Relaxed crystal structures

Rb2CoCl4F2 (I4/mmm), relaxed in r2SCAN+rVV10:
{"group": "I4/mmm", "cell": {"a": 6.661, "c": 9.436}, "sites": [["Rb", "4d", 0, 0.5, 0.25], ["Co", "2a", 0, 0, 0], ["Cl", "8h", 0.238, 0.238, 0], ["F", "4e", 0, 0, 0.1888]]}

CoOF (P3m1), relaxed in r2SCAN+rVV10:
{"group": "P3m1", "cell": {"a": 2.792, "c": 4.405}, "sites": [["Co", "1a", 0, 0, 0], ["O", "1b", "1/3", "2/3", 0.7975], ["F", "1c", "2/3", "1/3", 0.2475]]}

Sr2CoO3F (I4mm), relaxed in r2SCAN+rVV10:
{"group": "I4mm", "cell": {"a": 3.814, "c": 12.984}, "sites": [["Co", "2a", 0, 0, 0], ["O", "2a", 0, 0, 0.1417], ["O", "4b", 0, 0.5, 0.9689], ["F", "2a", 0, 0, 0.7935], ["Sr", "2a", 0, 0, 0.6077], ["Sr", "2a", 0, 0, 0.3409]]}

Bi2CoO2F4 (Cmce), relaxed in r2SCAN+rVV10:
{"group": "Cmce", "cell": {"a": 5.399, "b": 16.079, "c": 5.462}, "sites": [["Bi", "8f", 0, 0.1719, 0.4937], ["Co", "4a", 0, 0, 0], ["O", "8e", 0.25, 0.254, 0.25], ["F", "8e", 0.25, 0.4661, 0.25], ["F", "8f", 0, 0.1237, 0.0698]]}

CoPO3F (P63mc), relaxed in r2SCAN+rVV10:
{"group": "P6_3mc", "cell": {"a": 5.263, "c": 5.569}, "sites": [["Co", "2a", 0, 0, 0], ["O", "6c", 0.1717, 0.8283, 0.2508], ["P", "2b", "1/3", "2/3", 0.3169], ["F", "2b", "1/3", "2/3", 0.5956]]}

CoB2O3F2 (Cm), relaxed in r2SCAN+rVV10:
{"group": "Cm", "cell": {"a": 4.458, "b": 7.738, "c": 4.786, "beta": 111.67}, "sites": [["Co", "2a", 0.891, 0, 0.726], ["B", "4b", 0.0106, 0.334, 0.0507], ["O", "2a", 0.5755, 0, -0.0605], ["O", "4b", 0.164, 0.1932, -0.0472], ["F", "4b", 0.1447, 0.3358, 0.3777]]}

CoB2O4F2 (Cm), relaxed in r2SCAN+rVV10:
{"group": "Cm", "cell": {"a": 4.403, "b": 7.706, "c": 4.539, "beta": 106.11}, "sites": [["Co", "2a", 0.934, 0, 0.75], ["B", "4b", 0.0415, 0.3338, 0.1131], ["O", "2a", 0.6399, 0, 0.0079], ["O", "4b", 0.1989, 0.1881, 0.0129], ["O", "2a", 0.1512, 0, 0.5263], ["F", "4b", 0.1356, 0.3359, 0.4471]]}

CoBO2F (C2), relaxed in r2SCAN+rVV10:
{"group": "C2", "cell": {"a": 8.758, "b": 4.575, "c": 4.774, "beta": 147.42}, "sites": [["Co", "2b", 0, 0.536, 0.5], ["B", "2a", 0, -0.0725, 0], ["F", "2a", 0, 0.2318, 0], ["O", "4c", 0.1488, 0.8028, 0.0214]]}

CoB2O3F2 (Cmc21), relaxed in r2SCAN+rVV10:
{"group": "Cmc2_1", "cell": {"a": 7.736, "b": 4.46, "c": 8.879}, "sites": [["Co", "4a", 0, 0.808, 0.863], ["B", "8b", 0.3341, 0.7992, 0.0256], ["O", "4a", 0, 0.4069, 0.9691], ["O", "8b", 0.1929, 0.9909, 0.9771], ["F", "8b", 0.3361, 0.8063, 0.1894]]}

CoB2O3F2 (Cm), relaxed in r2SCAN+U:
{"group": "Cm", "cell": {"a": 4.472, "b": 7.768, "c": 4.865, "beta": 112.36}, "sites": [["Co", "2a", 0.891, 0, 0.726], ["B", "4b", 0.0165, 0.334, 0.0485], ["O", "2a", 0.5774, 0, -0.0624], ["O", "4b", 0.1695, 0.1943, -0.0486], ["F", "4b", 0.1553, 0.3364, 0.3718]]}
